Computed properties of Lu2Ir3Ga (R-3m)

Lu2Ir3Ga was modelled from Y2Ir3Ga (R-3m; itself a constructed crystal) by replacing Y by Lu.

r2SCAN: meta-GGA DFT (our DFT code), gave the structure
PBEsol: plane-wave DFT (our DFT code), relaxed for itself

Computing times, on virtual CPUs of a shared Intel Xeon server
Method | k-points | One run
r2SCAN (our DFT code) | 9×9×9 | 2.7 min on 1 CPU
PBEsol (our DFT code) | 9×9×9 | 96 s on 1 CPU
SCAN+rVV10 (VASP) | 9×9×9 | not given
r2SCAN+rVV10 (VASP) | 9×9×9 | not given
HSE06 (our DFT code) | 7×7×7 | 1.7 min on 6 CPUs
HISS (our DFT code) | 7×7×7 | 2.6 min on 6 CPUs
One run is the wall time to compute the 6-atom cell from scratch, at fixed geometry with those k-points, plus any analysis of its bands, orbitals and charges, which differs between methods.

The plasma energy is the unscreened one, from the bands' slopes on the Fermi surface, which was sampled on a fine grid of its own, and not on the k-mesh. It is not the plasmon's energy, which is shifted by transitions between bands. Among metals that have been measured, Drude fits to optical data mostly come within 10% of such values for simple and noble metals. They are up to about 40% lower for transition metals and their compounds, and lower still for strongly correlated ones. The mean over directions is a root mean square, and can be far from the value in any one direction: here the values in the basal plane and along c differ by a factor of up to 1.6. Spin-orbit coupling can matter with Ir: in tests on metals with 5d elements, it lowered the plasma energy by 5% typically and 17% at most. The resistivity is only the part that phonons cause in a perfect, ordered crystal, by the Boltzmann equation with harmonic phonons and no thermal expansion. In tests, half of 74 compounds measured 1.1 to 2 times r2SCAN's value, or 1.2 to 2.1 times PBEsol's, in part from their defects. A quarter measured more, carbides often several times as much, and a few about a third less than was computed. Spin-orbit coupling is left out, and can matter with Ir: in tests with Ta, W, Re, Ir and Pt, leaving it out put the resistivity 4 to 36% low. The mean over directions is the inverse of the mean conductivity, and is near a polycrystal's value.

The crystal is trigonal (R-3m). Its primitive cell in JSON:
{"lattice_angstrom": [[2.746, 1.5854, 3.9607], [-2.746, 1.5854, 3.9607], [0.0, -3.1708, 3.9607]], "species": ["Ga", "Lu", "Lu", "Ir", "Ir", "Ir"], "fractional": [[0.0, 0.0, 0.0], [0.3729, 0.3729, 0.3729], [0.6271, 0.6271, 0.6271], [0.0, 0.0, 0.5], [0.5, 0.0, 0.0], [0.0, 0.5, 0.0]]}

Formation energy (eV/atom): r2SCAN gives −0.931, PBEsol gives −0.832
Volume per atom (Å³): r2SCAN gives 17.24, PBEsol gives 16.98
Resistivity from phonons at 300 K (mean over directions), in μΩ cm: r2SCAN gives 33.6, PBEsol gives 32.9
Drude plasma energy (mean over directions), in eV: r2SCAN gives 4.15, PBEsol gives 4.18

It has no band gap in r2SCAN. It has none in HSE06 or HISS either.

At 0 K, r2SCAN finds no imaginary vibration in a supercell of 48 atoms.